Relaxed crystal structures

Sc5SeS5 (C2/m), relaxed in r2SCAN:
{"group": "C2/m", "cell": {"a": 11.686, "b": 5.246, "c": 7.414, "beta": 108.2}, "sites": [["Sc", "2a", 0, 0, 0], ["Sc", "4i", 0.3315, 0, 0.6529], ["Sc", "4i", 0.3368, 0, 0.1813], ["Se", "2b", 0, 0.5, 0], ["S", "2d", 0, 0.5, 0.5], ["S", "4i", 0.1654, 0, 0.3316], ["S", "4i", 0.1722, 0, 0.8412]]}

NaSc3S4 (P63/mmc), relaxed in r2SCAN:
{"group": "P6_3/mmc", "cell": {"a": 3.715, "c": 25.356}, "sites": [["Na", "2c", "1/3", "2/3", 0.25], ["Sc", "2a", 0, 0, 0], ["Sc", "4f", "1/3", "2/3", 0.6187], ["S", "4e", 0, 0, 0.1746], ["S", "4f", "1/3", "2/3", 0.059]]}

YSc2S4 (C2/m), relaxed in r2SCAN:
{"group": "C2/m", "cell": {"a": 12.759, "b": 3.756, "c": 6.425, "beta": 100.17}, "sites": [["Y", "2a", 0, 0, 0], ["Sc", "4i", 0.2475, 0, 0.7414], ["S", "4i", 0.1354, 0, 0.3735], ["S", "4i", 0.6324, 0, 0.8776]]}

Sc3SiS2 (P-3m1), relaxed in r2SCAN:
{"group": "P-3m1", "cell": {"a": 3.742, "c": 9.276}, "sites": [["Si", "1a", 0, 0, 0], ["Sc", "1b", 0, 0, 0.5], ["Sc", "2d", "1/3", "2/3", 0.1655], ["S", "2d", "1/3", "2/3", 0.6604]]}
